Relaxed surfaces of PbTa13W6 (P4/mmm)

Miller indices refer to the conventional cell with roughly a = 4.6 Å, c = 16.4 Å. A slab's termination, or an adsorbate's site, needn't be the most stable one. Unless it was free, the lattice is the bulk crystal's, which may come from another functional.

A (001) slab (1 Pb, 13 Ta and 6 W atoms), relaxed in r2SCAN+rVV10 with the first 8 atoms held:
20
Lattice="4.5871 0 0 0 4.5871 0 0 0 29.6118" pbc="T T F"
Ta 0 0 12.326
Ta 2.294 2.294 12.319
W 2.294 0 13.892
W 0 2.294 13.892
Ta 0 0 15.458
Ta 2.294 2.294 15.465
Ta 2.294 0 17.215
Ta 0 2.294 17.215
Ta 2.294 0 7.549
Ta 0 2.294 7.549
W 0 0 8.959
W 2.294 2.294 8.961
Ta 2.294 0 10.569
Ta 0 2.294 10.569
W 0 0 18.756
W 2.294 2.294 18.793
Ta 2.294 0 20.346
Ta 0 2.294 20.346
Ta 2.294 2.294 21.937
Pb 0 0 22.397

A (100) slab (3 Pb, 39 Ta and 18 W atoms), relaxed in r2SCAN+rVV10 with the first 20 atoms held:
60
Lattice="4.5871 0 0 0 16.5394 0 0 0 26.3677" pbc="T T F"
Pb 0 0 12.037
Ta 2.294 1.828 12.037
W 0 3.393 12.037
Ta 2.294 4.946 12.037
Ta 0 6.703 12.037
W 2.294 8.27 12.037
Ta 0 9.836 12.037
Ta 2.294 11.593 12.037
W 0 13.146 12.037
Ta 2.294 14.712 12.037
Ta 2.294 0 14.331
Ta 0 1.828 14.331
W 2.294 3.372 14.331
Ta 0 4.946 14.331
Ta 2.294 6.697 14.331
W 0 8.27 14.331
Ta 2.294 9.843 14.331
Ta 0 11.593 14.331
W 2.294 13.167 14.331
Ta 0 14.712 14.331
Pb 0 0 7.074
W 0 3.455 7.522
Ta 2.294 4.925 7.545
Ta 0 6.746 7.544
W 2.294 8.27 7.538
Ta 0 9.794 7.544
Ta 2.294 11.614 7.545
W 0 13.084 7.522
Ta 2.294 1.919 7.592
Ta 2.294 14.621 7.592
Ta 2.294 0 9.684
Ta 0 1.798 9.706
Ta 0 4.963 9.748
Ta 0 11.577 9.748
Ta 0 14.742 9.706
W 2.294 3.375 9.762
Ta 2.294 6.689 9.756
W 0 8.27 9.756
Ta 2.294 9.85 9.756
W 2.294 13.164 9.762
Pb 0 0 16.58
W 0 3.372 16.642
Ta 2.294 4.95 16.623
Ta 0 6.687 16.62
W 2.294 8.27 16.614
Ta 0 9.852 16.62
Ta 2.294 11.589 16.623
W 0 13.167 16.642
Ta 2.294 1.805 16.684
Ta 2.294 14.735 16.684
Ta 2.294 0 18.849
Ta 0 4.914 18.844
Ta 2.294 6.728 18.828
W 0 8.27 18.83
Ta 2.294 9.811 18.828
Ta 0 11.625 18.844
Ta 0 1.848 18.88
W 2.294 3.396 18.863
W 2.294 13.143 18.863
Ta 0 14.692 18.88

A (115) slab (5 Pb, 65 Ta and 30 W atoms), relaxed in r2SCAN+rVV10:
100
Lattice="6.4871 0 0 3.2436 23.164 0 0 0 24.4071" pbc="T T F"
Pb 6.487 11.859 6.975
Ta 3.244 11.897 7.51
Ta 3.244 2.434 7.645
Ta 6.487 2.438 7.622
W 3.244 7.1 7.574
W 6.487 7.12 7.637
Ta 1.549 9.309 7.556
Ta 4.938 9.309 7.556
Ta 4.869 18.772 7.636
Ta 8.105 18.772 7.636
W 1.621 0.278 7.732
W 4.866 0.278 7.732
Ta 1.63 4.872 7.668
Ta 4.857 4.872 7.668
Ta 4.841 14.358 7.678
Ta 8.134 14.358 7.678
W 3.244 16.623 7.695
W 6.487 16.604 7.705
Ta 3.244 21.198 7.728
Ta 6.487 21.206 7.72
Ta 1.643 7.11 9.772
Ta 4.844 7.11 9.772
Ta 6.487 9.533 9.826
Ta 4.882 11.999 9.804
Ta 8.092 11.999 9.804
W 3.244 14.235 9.849
W 6.487 14.254 9.844
Ta 3.244 0.244 9.931
Ta 6.487 0.246 9.933
W 6.487 4.843 9.874
W 3.244 4.855 9.869
Pb 3.244 9.582 9.913
Ta 4.864 16.518 9.88
Ta 8.11 16.518 9.88
W 4.868 21.153 9.927
W 8.106 21.153 9.927
Ta 1.62 2.598 9.956
Ta 4.867 2.598 9.956
Ta 3.244 18.889 9.953
Ta 6.487 18.881 9.95
Ta 1.602 4.808 12.119
Ta 4.885 4.808 12.119
W 6.487 11.937 12.13
Ta 4.866 14.174 12.114
Ta 8.109 14.174 12.114
Ta 3.244 7.268 12.204
Pb 6.487 7.268 12.204
W 3.244 11.935 12.151
Ta 3.244 16.572 12.222
Ta 6.487 16.581 12.233
W 4.865 18.85 12.204
W 8.109 18.85 12.204
Ta 3.244 21.118 12.174
Ta 6.487 21.127 12.186
Ta 1.622 0.361 12.294
Ta 4.866 0.361 12.294
W 3.244 2.6 12.256
W 6.487 2.598 12.277
Ta 1.602 9.727 12.288
Ta 4.885 9.727 12.288
Pb 3.244 4.953 14.494
W 3.244 9.68 14.538
W 6.487 9.692 14.533
Ta 4.867 11.937 14.451
Ta 8.107 11.937 14.451
Ta 3.244 14.291 14.476
Ta 6.487 14.289 14.474
W 4.863 16.546 14.48
W 8.111 16.546 14.48
Ta 3.244 18.818 14.457
Ta 6.487 18.811 14.454
Ta 4.867 21.181 14.527
Ta 8.107 21.181 14.527
W 3.244 0.3 14.558
W 6.487 0.281 14.563
Ta 1.605 2.536 14.603
Ta 4.882 2.536 14.603
Ta 6.487 5.003 14.581
Ta 1.643 7.425 14.635
Ta 4.844 7.425 14.635
Ta 1.646 0.177 16.729
Ta 4.841 0.177 16.729
Ta 1.63 9.663 16.739
Ta 4.857 9.663 16.739
W 4.866 14.257 16.675
W 8.109 14.257 16.675
Ta 3.244 16.493 16.687
Ta 6.487 16.501 16.68
W 3.244 21.095 16.702
W 6.487 21.076 16.712
W 3.244 7.435 16.833
W 6.487 7.415 16.771
Ta 3.244 12.101 16.762
Ta 6.487 12.097 16.785
Ta 4.861 18.927 16.771
Ta 8.113 18.927 16.771
Ta 3.244 2.638 16.897
Ta 1.549 5.227 16.851
Ta 4.938 5.227 16.851
Pb 6.487 2.677 17.432

A (101) slab (3 Pb, 39 Ta and 18 W atoms), relaxed in r2SCAN+rVV10 with the first 28 atoms held:
60
Lattice="4.5871 0 0 0 17.1638 0 0 0 29.3939" pbc="T T F"
Ta 2.294 8.872 11.802
Ta 2.294 0.535 11.87
W 0 2.044 12.289
Ta 0 10.559 12.27
Ta 2.294 3.54 12.704
W 2.294 12.075 12.691
Ta 0 13.564 13.103
Ta 0 5.234 13.173
W 2.294 6.743 13.592
Ta 2.294 15.325 13.592
Ta 0 8.252 14.011
Ta 0 17.086 14.08
W 2.294 1.411 14.493
Ta 2.294 9.946 14.48
Ta 0 2.927 14.914
W 0 11.442 14.895
Ta 2.294 12.951 15.314
Ta 2.294 4.614 15.382
W 0 6.13 15.802
Pb 0 14.712 15.802
Ta 2.294 7.646 16.222
Ta 2.294 16.473 16.29
W 0 0.818 16.709
Ta 0 9.333 16.69
Ta 2.294 2.315 17.124
W 2.294 10.849 17.111
Ta 0 12.338 17.524
Ta 0 4.008 17.594
Ta 2.294 1.86 7.72
W 0 3.391 8.023
Ta 2.294 4.791 8.377
Ta 0 6.524 8.845
W 2.294 7.985 9.248
Ta 2.294 16.771 9.24
Ta 0 1.184 9.617
Ta 0 9.444 9.663
W 2.294 2.685 10.132
Ta 2.294 11.182 10.138
Ta 0 4.208 10.537
W 0 12.615 10.499
Ta 2.294 5.851 10.98
Ta 2.294 14.07 10.991
Pb 0 15.876 11.204
W 0 7.364 11.391
W 2.294 5.501 17.998
Ta 2.294 14.104 18.09
Ta 0 7.01 18.414
Ta 0 15.915 18.506
W 2.294 0.236 18.853
Ta 2.294 8.664 18.855
Ta 0 1.683 19.261
W 0 10.158 19.264
Ta 2.294 3.402 19.734
Ta 2.294 11.663 19.767
W 0 4.88 20.144
Pb 0 13.609 20.314
Ta 2.294 6.338 20.552
Ta 0 8.061 21.028
W 2.294 9.46 21.372
Ta 0 10.904 21.682

A (113) slab (4 Pb, 52 Ta and 24 W atoms), relaxed in r2SCAN+rVV10:
80
Lattice="6.4871 0 0 3.2436 19.1896 0 0 0 25.5076" pbc="T T F"
Ta 1.631 9.128 7.743
Ta 4.856 9.128 7.743
W 6.487 18.751 7.737
W 3.244 19.022 7.76
Pb 6.487 14.188 7.965
Ta 3.244 6.869 8.129
Ta 6.487 6.872 8.128
Ta 4.813 16.735 8.103
Ta 8.161 16.735 8.103
Ta 3.244 14.353 8.47
W 1.622 4.786 8.657
W 4.865 4.786 8.657
Ta 4.924 11.872 9.017
Ta 8.05 11.872 9.017
Ta 6.487 2.639 9.1
Ta 3.244 2.657 9.115
Ta 1.625 0.24 9.675
Ta 4.862 0.24 9.675
W 3.244 9.748 9.725
W 6.487 9.726 9.718
W 3.244 17.199 10.217
W 6.487 17.19 10.236
Ta 1.619 7.537 10.368
Ta 4.868 7.537 10.368
Ta 4.903 14.954 10.71
Ta 8.071 14.954 10.71
Ta 3.244 5.236 10.85
Ta 6.487 5.226 10.852
W 1.621 3.058 11.337
W 4.866 3.058 11.337
Pb 3.244 12.609 11.287
Ta 6.487 12.591 11.268
Ta 6.487 0.855 11.949
Ta 4.857 10.239 11.923
Ta 8.117 10.239 11.923
Ta 3.244 0.859 11.955
Ta 4.866 17.681 12.405
Ta 8.108 17.681 12.405
W 3.244 8.102 12.58
W 6.487 8.097 12.574
W 3.244 15.48 12.933
W 6.487 15.475 12.928
Ta 1.622 5.896 13.103
Ta 4.865 5.896 13.103
Ta 3.244 3.528 13.553
Ta 6.487 3.532 13.559
Ta 4.873 13.337 13.585
Ta 8.101 13.337 13.585
W 1.621 1.329 14.171
W 4.866 1.329 14.171
Ta 3.244 10.985 14.24
Pb 6.487 10.967 14.221
Ta 6.487 18.341 14.658
Ta 3.244 18.351 14.656
Ta 1.659 8.622 14.797
Ta 4.828 8.622 14.797
Ta 4.863 16.039 15.14
Ta 8.112 16.039 15.14
W 3.244 6.386 15.272
W 6.487 6.378 15.29
Ta 1.625 4.147 15.833
Ta 4.862 4.147 15.833
W 6.487 13.828 15.783
W 3.244 13.851 15.79
Ta 3.244 1.73 16.393
Ta 6.487 1.748 16.407
Ta 4.807 11.704 16.49
Ta 8.168 11.704 16.49
W 4.866 18.79 16.85
W 8.109 18.79 16.85
Ta 6.487 9.223 17.037
Ta 1.569 6.841 17.405
Ta 4.918 6.841 17.405
Ta 3.244 16.704 17.379
Ta 6.487 16.707 17.379
Pb 3.244 9.388 17.542
W 6.487 4.554 17.748
W 3.244 4.825 17.771
Ta 4.875 14.448 17.764
Ta 8.1 14.448 17.764

A (201) slab (5 Pb, 65 Ta and 30 W atoms), relaxed in r2SCAN+rVV10 with the first 36 atoms held:
100
Lattice="4.5871 0 0 0 33.3954 0 0 0 26.008" pbc="T T F"
Ta 0 9.113 11.073
Ta 2.294 25.817 11.074
Ta 2.294 10.853 11.314
Ta 0 27.551 11.314
W 0 12.392 11.528
W 2.294 29.11 11.53
Ta 2.294 13.942 11.743
Ta 0 30.64 11.743
Pb 0 15.753 11.994
Ta 2.294 32.45 11.994
Ta 0 0.865 12.245
Ta 2.294 17.563 12.245
W 2.294 2.395 12.457
W 0 19.113 12.46
Ta 0 3.954 12.673
Ta 2.294 20.652 12.673
Ta 2.294 5.688 12.913
Ta 0 22.392 12.914
W 0 7.246 13.13
W 2.294 23.944 13.13
Ta 2.294 8.804 13.346
Ta 0 25.495 13.345
Ta 0 10.538 13.586
Ta 2.294 27.236 13.586
W 2.294 12.097 13.802
W 0 28.774 13.799
Ta 0 13.627 14.014
Ta 2.294 30.325 14.014
Ta 2.294 15.438 14.265
Pb 0 32.135 14.265
Ta 2.294 0.55 14.516
Ta 0 17.248 14.516
W 0 2.101 14.731
W 2.294 18.778 14.729
Ta 2.294 3.639 14.945
Ta 0 20.337 14.945
Pb 0 16.32 7.38
Ta 2.294 0.187 7.541
Ta 2.294 18.284 7.848
Ta 0 1.698 7.862
W 2.294 3.16 7.988
W 0 19.794 8.022
Ta 0 4.689 8.206
Ta 2.294 21.247 8.222
Ta 2.294 6.365 8.453
Ta 0 23.056 8.472
W 0 7.892 8.666
W 2.294 24.57 8.66
Ta 2.294 9.421 8.861
Ta 0 26.08 8.882
Ta 0 11.178 9.112
Ta 2.294 27.869 9.113
W 2.294 12.662 9.328
W 0 29.344 9.298
Ta 0 14.192 9.475
Pb 0 32.648 9.48
Ta 2.294 30.857 9.587
Ta 2.294 16.056 9.673
Ta 2.294 1.178 9.989
Ta 0 17.857 9.964
W 0 2.794 10.224
W 2.294 19.408 10.214
Ta 2.294 4.322 10.423
Ta 0 20.99 10.426
Ta 0 6.024 10.671
Ta 2.294 22.697 10.652
W 2.294 7.577 10.869
W 0 24.261 10.868
Ta 0 5.341 15.174
Ta 2.294 22.066 15.173
W 2.294 6.891 15.386
W 0 23.632 15.386
Ta 0 8.447 15.595
Ta 2.294 25.2 15.6
Ta 2.294 10.145 15.822
Ta 0 26.917 15.827
W 0 11.683 16.035
W 2.294 28.495 16.032
Ta 2.294 13.25 16.364
Ta 0 30.123 16.421
Ta 2.294 31.865 16.491
Ta 2.294 17.081 16.67
Ta 0 0.263 16.787
Pb 0 15.202 16.751
W 2.294 1.783 16.941
W 0 18.586 16.95
Ta 0 3.282 17.158
Ta 2.294 20.035 17.152
Ta 2.294 5.029 17.393
Ta 0 21.826 17.386
W 0 6.548 17.59
W 2.294 23.329 17.591
Ta 2.294 8.041 17.801
Ta 0 24.835 17.792
Ta 0 9.804 18.049
Ta 2.294 26.629 18.032
W 2.294 11.237 18.211
W 0 28.064 18.212
Ta 2.294 29.642 18.304
Ta 0 12.692 18.358

A (114) slab (5 Pb, 65 Ta and 30 W atoms), relaxed in r2SCAN+rVV10 with the first 36 atoms held:
100
Lattice="6.4871 0 0 0 21.021 0 0 0 27.6475" pbc="T T F"
W 0 13.665 11.613
W 3.244 13.681 11.626
Ta 1.622 11.448 11.936
Ta 4.865 11.448 11.936
Pb 0 9.009 12.084
Ta 3.244 9.009 12.084
Ta 1.622 6.57 12.231
Ta 4.865 6.57 12.231
W 3.244 4.338 12.541
W 0 4.354 12.554
Ta 1.622 2.115 12.859
Ta 4.865 2.115 12.859
Ta 0 20.752 13.05
Ta 3.244 20.758 13.054
W 1.622 18.519 13.36
W 4.865 18.519 13.36
Ta 0 16.28 13.665
Ta 3.244 16.286 13.669
Ta 1.622 13.902 13.86
Ta 4.865 13.902 13.86
W 0 11.679 14.178
W 3.244 11.663 14.165
Ta 1.622 9.447 14.488
Ta 4.865 9.447 14.488
Ta 0 7.008 14.636
Pb 3.244 7.008 14.636
Ta 1.622 4.569 14.784
Ta 4.865 4.569 14.784
W 0 2.336 15.093
W 3.244 2.352 15.106
Ta 1.622 0.113 15.411
Ta 4.865 0.113 15.411
Ta 0 18.756 15.606
Ta 3.244 18.75 15.602
W 1.622 16.517 15.912
W 4.865 16.517 15.912
W 0 8.175 7.709
Ta 1.571 6.055 7.905
Ta 4.916 6.055 7.905
Ta 0 3.63 8.055
Ta 3.244 3.663 8.054
W 1.63 1.5 8.351
W 4.857 1.5 8.351
Ta 0 20.304 8.611
Ta 3.244 20.304 8.605
Ta 1.633 17.884 8.825
Ta 4.854 17.884 8.825
Pb 3.244 11.038 9.219
W 3.244 15.738 9.174
W 0 15.766 9.157
Ta 1.576 13.549 9.424
Ta 4.912 13.549 9.424
Ta 0 11.087 9.579
Ta 1.614 8.578 9.661
Ta 4.873 8.578 9.661
W 0 6.306 10.036
W 3.244 6.366 9.984
Ta 1.624 4.066 10.322
Ta 4.863 4.066 10.322
Ta 0 1.712 10.544
Ta 3.244 1.727 10.537
W 1.624 20.513 10.809
W 4.863 20.513 10.809
Ta 0 18.281 11.115
Ta 3.244 18.271 11.109
Ta 1.622 15.926 11.345
Ta 4.865 15.926 11.345
Ta 0 14.277 16.185
Ta 3.244 14.264 16.181
Ta 1.623 11.915 16.425
Ta 4.864 11.915 16.425
W 0 9.679 16.735
W 3.244 9.69 16.73
Ta 1.607 7.458 17.033
Ta 4.881 7.458 17.033
Pb 0 5.003 17.138
Ta 3.244 5.048 17.203
Ta 1.654 2.61 17.407
Ta 4.834 2.61 17.407
W 0 0.365 17.608
W 3.244 0.332 17.674
Ta 1.602 19.111 17.961
Ta 4.885 19.111 17.961
Ta 3.244 16.631 18.14
Ta 0 16.677 18.15
W 1.613 14.451 18.372
W 4.875 14.451 18.372
Ta 0 12.316 18.705
Ta 3.244 12.32 18.716
Ta 1.616 9.891 18.924
Ta 4.872 9.891 18.924
W 0 7.697 19.239
W 3.244 7.675 19.175
Ta 1.684 5.524 19.456
Ta 4.803 5.524 19.456
Ta 1.529 0.593 19.709
Ta 4.959 0.593 19.709
Ta 0 2.997 19.667
W 0 19.44 19.926
Pb 3.244 3.077 20.267

A (114) slab (5 Pb, 65 Ta and 30 W atoms), relaxed in r2SCAN+rVV10 with the first 36 atoms held:
100
Lattice="6.4871 0 0 0 21.021 0 0 0 27.3556" pbc="T T F"
Ta 1.622 13.45 11.631
Ta 4.865 13.45 11.631
Ta 0 11.011 11.779
Pb 3.244 11.011 11.779
Ta 1.622 8.572 11.927
Ta 4.865 8.572 11.927
W 0 6.34 12.237
W 3.244 6.356 12.249
Ta 1.622 4.117 12.554
Ta 4.865 4.117 12.554
Ta 0 1.739 12.75
Ta 3.244 1.733 12.746
W 1.622 20.521 13.055
W 4.865 20.521 13.055
Ta 0 18.288 13.364
Ta 3.244 18.282 13.36
Ta 1.622 15.904 13.556
Ta 4.865 15.904 13.556
W 0 13.665 13.86
W 3.244 13.681 13.873
Ta 1.622 11.448 14.183
Ta 4.865 11.448 14.183
Pb 0 9.009 14.331
Ta 3.244 9.009 14.331
Ta 1.622 6.57 14.479
Ta 4.865 6.57 14.479
W 3.244 4.338 14.789
W 0 4.354 14.802
Ta 1.622 2.115 15.106
Ta 4.865 2.115 15.106
Ta 0 20.752 15.298
Ta 3.244 20.758 15.302
W 1.622 18.519 15.607
W 4.865 18.519 15.607
Ta 0 16.28 15.912
Ta 3.244 16.286 15.916
Ta 3.244 5.645 7.737
Ta 0 5.652 7.745
Ta 1.63 7.969 7.651
Ta 4.857 7.969 7.651
W 1.619 3.484 8.044
W 4.868 3.484 8.044
Ta 0 1.281 8.296
Ta 3.244 1.277 8.302
Ta 1.617 19.893 8.516
Ta 4.87 19.893 8.516
Pb 0 13.024 8.862
W 0 17.748 8.87
W 3.244 17.775 8.855
Ta 1.657 15.553 9.137
Ta 4.831 15.553 9.137
Ta 3.244 13.125 9.299
Ta 1.574 10.551 9.414
Ta 4.913 10.551 9.414
W 0 8.354 9.684
W 3.244 8.357 9.687
Ta 1.623 6.074 10.019
Ta 4.864 6.074 10.019
Ta 0 3.718 10.232
Ta 3.244 3.717 10.239
W 1.619 1.498 10.503
W 4.868 1.498 10.503
Ta 0 20.281 10.803
Ta 3.244 20.291 10.807
Ta 1.622 17.941 11.04
Ta 4.865 17.941 11.04
W 0 15.69 11.313
W 3.244 15.694 11.318
Ta 1.619 13.918 16.124
Ta 4.868 13.918 16.124
W 0 11.69 16.425
W 3.244 11.676 16.43
Ta 1.637 9.449 16.732
Ta 4.85 9.449 16.732
Pb 3.244 6.987 16.835
Ta 0 7.039 16.896
Ta 1.588 4.6 17.109
Ta 4.899 4.6 17.109
W 0 2.347 17.327
W 3.244 2.353 17.336
Ta 1.62 0.07 17.626
Ta 4.867 0.07 17.626
Ta 0 18.631 17.886
Ta 3.244 18.641 17.895
W 1.621 16.437 18.106
W 4.866 16.437 18.106
Ta 0 14.298 18.427
Ta 3.244 14.301 18.403
Ta 1.631 11.884 18.617
Ta 4.856 11.884 18.617
W 0 9.661 18.867
W 3.244 9.691 18.929
Ta 1.56 7.51 19.148
Ta 4.927 7.51 19.148
Ta 3.244 4.985 19.394
Ta 1.661 2.555 19.511
Ta 4.826 2.555 19.511
W 3.244 0.307 19.584
W 0 0.499 19.626
Pb 0 5.071 19.944

A (116) slab (5 Pb, 65 Ta and 30 W atoms), relaxed in r2SCAN+rVV10 with the first 38 atoms held:
100
Lattice="6.4871 0 0 0 25.5401 0 0 0 25.06" pbc="T T F"
Ta 1.622 11.215 10.69
Ta 4.865 11.215 10.69
W 0 13.457 10.824
W 3.244 13.47 10.839
Ta 1.622 15.706 10.966
Ta 4.865 15.706 10.966
Ta 0 18.125 11.309
Pb 3.244 18.125 11.309
Ta 1.622 20.545 11.651
Ta 4.865 20.545 11.651
W 0 22.794 11.793
W 3.244 22.781 11.778
Ta 1.622 25.036 11.927
Ta 4.865 25.036 11.927
Ta 0 1.865 12.21
Ta 3.244 1.869 12.215
W 1.622 4.12 12.359
W 4.865 4.12 12.359
Ta 0 6.37 12.502
Ta 3.244 6.374 12.507
Ta 1.622 8.743 12.791
Ta 4.865 8.743 12.791
W 0 10.998 12.94
W 3.244 10.985 12.924
Ta 1.622 13.234 13.067
Ta 4.865 13.234 13.067
Pb 0 15.654 13.409
Ta 3.244 15.654 13.409
Ta 1.622 18.073 13.751
Ta 4.865 18.073 13.751
W 0 20.309 13.878
W 3.244 20.323 13.894
Ta 1.622 22.564 14.027
Ta 4.865 22.564 14.027
Ta 0 24.938 14.316
Ta 3.244 24.934 14.311
W 1.622 1.648 14.459
W 4.865 1.648 14.459
Ta 1.622 0.113 7.617
Ta 4.865 0.113 7.617
W 0 2.262 7.712
W 3.244 2.262 7.711
Ta 1.621 4.456 7.791
Ta 4.866 4.456 7.791
Ta 3.244 6.842 8.063
Ta 0 6.852 8.074
W 1.628 9.094 8.268
W 4.859 9.094 8.268
Ta 3.244 11.249 8.381
Ta 0 11.252 8.355
Ta 1.63 13.687 8.641
Ta 4.857 13.687 8.641
W 0 15.92 8.823
W 3.244 15.895 8.765
Pb 0 20.589 8.822
Ta 1.564 18.058 8.964
Ta 4.924 18.058 8.964
Ta 3.244 20.598 9.29
Ta 1.658 22.979 9.576
Ta 4.829 22.979 9.576
W 0 25.275 9.681
W 3.244 25.294 9.691
Ta 1.621 2.02 9.896
Ta 4.866 2.02 9.896
Ta 0 4.365 10.109
Ta 3.244 4.363 10.109
W 1.622 6.603 10.259
W 4.865 6.603 10.259
Ta 3.244 8.854 10.438
Ta 0 8.864 10.452
Ta 0 3.894 14.61
Ta 3.244 3.882 14.605
Ta 1.62 6.225 14.832
Ta 4.867 6.225 14.832
W 0 8.468 15.038
W 3.244 8.464 15.016
Ta 1.631 10.766 15.156
Ta 4.856 10.766 15.156
Ta 0 13.148 15.483
Pb 3.244 13.225 15.797
Ta 1.681 15.746 15.765
Ta 4.807 15.746 15.765
W 3.244 17.863 15.905
W 0 17.885 15.959
Ta 1.616 20.098 16.069
Ta 4.871 20.098 16.069
Ta 0 22.532 16.345
Ta 3.244 22.521 16.366
W 1.627 24.695 16.466
W 4.861 24.695 16.466
Ta 0 1.399 16.664
Ta 3.244 1.419 16.656
Ta 1.613 3.798 16.929
Ta 4.874 3.798 16.929
W 3.244 5.93 17.022
W 0 5.964 17.022
Ta 1.656 8.137 17.214
Ta 4.831 8.137 17.214
Ta 3.244 10.406 17.37
Pb 0 10.653 17.677

A (102) slab (3 Pb, 39 Ta and 18 W atoms), relaxed in r2SCAN+rVV10 with the first 24 atoms held:
60
Lattice="4.5871 0 0 0 18.9134 0 0 0 27.1665" pbc="T T F"
Ta 2.294 7.495 11.338
Ta 0 17.174 11.461
Ta 2.294 12.865 11.694
Ta 0 3.637 11.821
Ta 0 9.026 12.187
W 2.294 18.525 12.211
W 2.294 5.007 12.58
Pb 0 14.463 12.58
Ta 0 0.988 12.974
W 2.294 10.402 12.95
Ta 0 6.376 13.34
Ta 2.294 16.062 13.467
Ta 0 11.753 13.7
Ta 2.294 2.519 13.823
Ta 2.294 7.913 14.193
W 0 17.43 14.226
W 0 3.894 14.586
Ta 2.294 13.351 14.586
W 0 9.271 14.946
Ta 2.294 18.789 14.98
Ta 2.294 5.27 15.349
Ta 0 14.949 15.473
Ta 2.294 10.64 15.705
Ta 0 1.412 15.832
Ta 0 0.581 7.739
Ta 0 5.927 8.056
W 2.294 1.912 8.356
Ta 0 11.304 8.403
Pb 0 16.575 8.441
W 2.294 7.305 8.698
Ta 0 3.202 9.008
W 2.294 12.651 9.06
Ta 0 8.581 9.376
Ta 2.294 18.326 9.434
Ta 2.294 4.779 9.716
Ta 0 13.941 9.692
Ta 2.294 10.155 10.097
W 0 0.772 10.268
Ta 2.294 15.603 10.513
W 0 6.122 10.598
W 0 11.495 10.95
Ta 2.294 2.136 10.994
Ta 0 6.764 16.171
W 2.294 16.323 16.187
W 2.294 2.785 16.563
Pb 0 12.237 16.765
W 2.294 8.157 16.894
Ta 0 17.657 17.099
Ta 0 4.125 17.441
Ta 2.294 13.94 17.365
Ta 2.294 0.336 17.792
Ta 0 9.487 17.757
Ta 2.294 5.721 18.142
W 0 15.176 18.133
W 0 1.613 18.474
Ta 2.294 10.937 18.484
Ta 2.294 16.533 18.745
W 0 6.995 18.823
Ta 2.294 2.996 19.103
Ta 2.294 8.413 19.435

A (114) slab (5 Pb, 65 Ta and 30 W atoms), relaxed in r2SCAN+rVV10:
100
Lattice="6.4871 0 0 0 21.021 0 0 0 27.6602" pbc="T T F"
W 4.869 5.338 7.722
Ta 3.294 3.218 7.945
Ta 6.447 3.211 7.944
Ta 1.623 0.832 8.087
Ta 4.865 0.812 8.102
Pb 3.239 15.026 8.168
W 0.005 19.733 8.369
W 3.236 19.715 8.375
Ta 1.597 17.542 8.595
Ta 4.882 17.544 8.598
Ta 6.486 15.107 8.702
Ta 1.681 12.598 9.021
Ta 4.799 12.595 9.021
W 6.473 10.417 9.213
W 3.247 10.442 9.268
Ta 4.877 8.212 9.462
Ta 1.612 8.258 9.46
Ta 3.261 5.756 9.667
Ta 6.476 5.755 9.671
W 1.624 3.505 10.018
W 4.867 3.489 10.067
Ta 0.004 1.226 10.379
Ta 3.242 1.22 10.373
Ta 1.621 19.902 10.585
Ta 4.868 19.89 10.589
W 0 17.655 10.803
W 3.243 17.673 10.796
Ta 1.636 15.444 10.988
Ta 4.845 15.445 10.992
Ta 3.239 13.008 11.273
Ta 1.603 10.597 11.418
Ta 4.882 10.593 11.422
Pb 6.486 13.058 11.361
W 0.002 8.38 11.682
W 3.243 8.362 11.691
Ta 1.623 6.161 11.998
Ta 4.867 6.152 12.036
Ta 0.003 3.786 12.261
Ta 3.244 3.791 12.266
W 1.623 1.513 12.581
W 4.868 1.517 12.583
Ta 0.003 20.239 12.9
Ta 3.244 20.25 12.907
Ta 1.624 17.838 13.076
Ta 4.868 17.839 13.069
W 3.244 15.631 13.334
W 0.004 15.633 13.351
Ta 1.642 13.474 13.71
Ta 4.843 13.465 13.702
Ta 0 11.011 13.83
Pb 3.238 11.011 13.83
Ta 1.642 8.549 13.95
Ta 4.843 8.558 13.959
W 0.004 6.389 14.309
W 3.244 6.391 14.326
Ta 1.624 4.185 14.584
Ta 4.868 4.184 14.591
Ta 0.003 1.784 14.76
Ta 3.244 1.773 14.753
W 1.623 20.51 15.08
W 4.868 20.506 15.077
Ta 0.003 18.237 15.4
Ta 3.244 18.232 15.395
Ta 4.867 15.87 15.625
Ta 1.623 15.862 15.662
W 0.002 13.643 15.978
W 3.243 13.661 15.969
Ta 1.603 11.426 16.243
Ta 4.882 11.43 16.239
Pb 6.486 8.965 16.299
Ta 3.239 9.015 16.388
Ta 1.636 6.578 16.672
Ta 4.845 6.577 16.668
W 3.243 4.35 16.864
W 0 4.368 16.857
Ta 1.621 2.121 17.075
Ta 4.868 2.133 17.071
Ta 0.004 20.797 17.281
Ta 3.242 20.803 17.287
W 1.624 18.518 17.642
W 4.867 18.534 17.594
Ta 3.261 16.266 17.994
Ta 6.476 16.267 17.989
Ta 1.612 13.765 18.2
Ta 4.877 13.811 18.198
W 3.247 11.581 18.393
W 6.473 11.605 18.447
Ta 1.681 9.425 18.639
Ta 4.799 9.428 18.639
Ta 6.486 6.916 18.958
Ta 1.597 4.481 19.065
Ta 4.882 4.479 19.062
W 0.005 2.29 19.291
W 3.236 2.308 19.285
Pb 3.239 6.997 19.492
Ta 1.623 0.17 19.573
Ta 4.865 0.189 19.558
Ta 3.294 18.805 19.716
Ta 6.447 18.811 19.716
W 4.869 16.685 19.938

A (001) slab (2 Pb, 26 Ta and 12 W atoms), relaxed in r2SCAN+rVV10:
40
Lattice="4.5871 0 0 0 9.1742 0 0 0 31.4394" pbc="T T F"
Pb 0 9.089 7.382
Ta 2.294 6.966 7.735
Ta 0 2.314 9.317
Ta 2.294 4.655 9.305
Ta 0 6.795 9.304
Ta 2.294 9.168 9.28
W 0 0.019 10.825
W 2.294 2.303 10.774
W 0 4.561 10.831
W 2.294 6.875 10.848
Ta 2.294 0.004 12.391
Ta 0 2.286 12.377
Ta 2.294 4.586 12.405
Ta 0 6.883 12.421
Ta 0 0.009 14.149
Ta 2.294 2.298 14.143
Ta 2.294 6.88 14.145
Ta 0 4.576 14.162
W 2.294 0.001 15.713
W 0 2.295 15.721
W 2.294 4.588 15.727
W 0 6.882 15.719
Ta 2.294 2.293 17.294
Ta 0 4.596 17.291
Ta 2.294 6.885 17.296
Ta 0 9.163 17.277
Ta 2.294 -0.001 19.034
Ta 0 2.296 19.018
Ta 2.294 4.591 19.048
Ta 0 6.873 19.062
W 2.294 2.288 20.591
W 0 4.606 20.614
W 0 9.148 20.608
W 2.294 6.89 20.666
Ta 2.294 0.068 22.134
Ta 0 2.208 22.136
Ta 0 6.901 22.122
Ta 2.294 4.581 22.159
Ta 2.294 2.379 23.704
Pb 0 4.502 24.057
